Relaxed structures: I4/mmm KrF2(112) on Pnma AlO2H(100)

1 cell of KrF2(112) on 2 of AlO2H(100), with [11-1] along [001]; the film is strained by +1.2% and −0.1% in the plane and +0.7% along its normal. The learned potential PET-MAD placed the film on the substrate, for up to three pairs of terminations. DFT then relaxed up to 6 Å on each side of the interface, with the rest of the substrate held and the rest of the film rigid, and the same atoms of each slab alone.

The interface (16 Al, 18 F, 16 H, 9 Kr and 32 O atoms), relaxed in r2SCAN+rVV10:
91
Lattice="0 4.3595 0 -5.6681 0 0 0 0 53.76" pbc="T T F"
H -4.958 1.529 7.045
H -2.124 1.529 7.045
O -4.958 0.562 7.078
O -2.124 0.562 7.078
Al -3.542 4.172 8.084
Al -0.708 4.172 8.084
O -4.959 3.039 8.493
O -2.125 3.039 8.493
O -3.542 0.897 9.525
O -0.708 0.897 9.525
Al -4.959 1.977 9.995
Al -2.125 1.977 9.995
H -3.544 3.987 10.529
H -0.71 3.987 10.529
O -3.542 3.042 10.85
O -0.708 3.042 10.85
O -4.96 1.313 11.868
O -2.126 1.313 11.868
H -4.96 0.367 12.21
H -2.126 0.367 12.21
Al -3.542 2.384 12.705
Al -0.709 2.384 12.705
O -4.96 3.457 13.218
O -2.126 3.457 13.218
O -3.542 1.278 14.196
O -0.709 1.278 14.196
Al -4.96 0.204 14.71
Al -2.126 0.204 14.71
H -3.542 2.547 15.205
H -0.709 2.547 15.205
O -3.542 3.492 15.546
O -0.709 3.492 15.546
O -4.96 0.867 16.557
O -2.126 0.867 16.557
H -4.96 1.812 16.898
H -2.126 1.812 16.898
Al -3.542 4.155 17.393
Al -0.709 4.155 17.393
O -4.96 3.082 17.907
O -2.126 3.082 17.907
O -3.542 0.902 18.884
O -0.709 0.902 18.884
Al -4.96 1.976 19.398
Al -2.126 1.976 19.398
H -3.542 3.992 19.893
H -0.709 3.992 19.893
O -3.542 3.047 20.235
O -0.709 3.047 20.235
O -4.96 1.318 21.248
O -2.126 1.319 21.257
H -4.961 0.37 21.553
H -2.126 0.373 21.579
Al -3.541 2.385 22.105
Al -0.712 2.385 22.107
O -4.96 3.457 22.571
O -2.127 3.465 22.597
O -3.552 1.315 23.604
O -0.702 1.314 23.603
Al -4.961 0.179 24.008
Al -2.127 0.21 24.053
H -3.55 2.788 24.969
H -0.705 2.797 24.995
O -3.557 3.758 25.007
O -0.698 3.767 25.014
F -2.126 1.467 26.203
Kr -2.139 0.136 27.594
F -5.023 3.545 28.412
F -2.147 3.183 28.962
Kr -5.017 2.137 29.688
F -2.192 1.216 30.636
F -5.03 0.714 30.951
Kr -2.152 4.166 31.908
F -5.113 3.063 32.709
F -2.089 2.756 33.181
Kr -5.018 1.675 34.018
F -2.279 0.596 34.86
F -4.923 0.289 35.331
Kr -2.184 3.567 36.169
F -5.113 2.489 37.01
F -2.089 2.181 37.481
Kr -5.018 1.1 38.319
F -2.279 0.022 39.16
F -4.923 4.074 39.631
Kr -2.178 3.122 40.591
F -4.973 1.995 41.507
F -2.107 1.838 41.999
Kr -4.992 0.622 42.82
F -2.174 4.197 43.88
F -5.003 3.616 44.175
Kr -2.171 2.801 45.193
F -2.152 1.421 46.48

The strained slab of I4/mmm KrF2(112) alone (18 F and 9 Kr atoms), relaxed in r2SCAN+rVV10:
27
Lattice="0 4.3595 0 -5.6681 0 0 0 0 33.6" pbc="T T F"
F -2.222 1.991 6.982
Kr -2.229 0.571 8.225
F -5.046 3.94 9.074
F -2.219 3.506 9.502
Kr -5.059 2.523 10.332
F -2.225 1.54 11.264
F -5.053 1.08 11.567
Kr -2.17 0.112 12.518
F -5.134 3.37 13.324
F -2.109 3.062 13.795
Kr -5.039 1.982 14.633
F -2.3 0.903 15.474
F -4.943 0.595 15.945
Kr -2.205 3.874 16.783
F -5.134 2.795 17.625
F -2.109 2.488 18.096
Kr -5.039 1.407 18.933
F -2.3 0.328 19.775
F -4.943 0.021 20.246
Kr -2.198 3.428 21.205
F -4.993 2.302 22.121
F -2.127 2.145 22.614
Kr -5.012 0.929 23.434
F -2.195 0.144 24.495
F -5.024 3.922 24.79
Kr -2.192 3.107 25.808
F -2.172 1.727 27.095
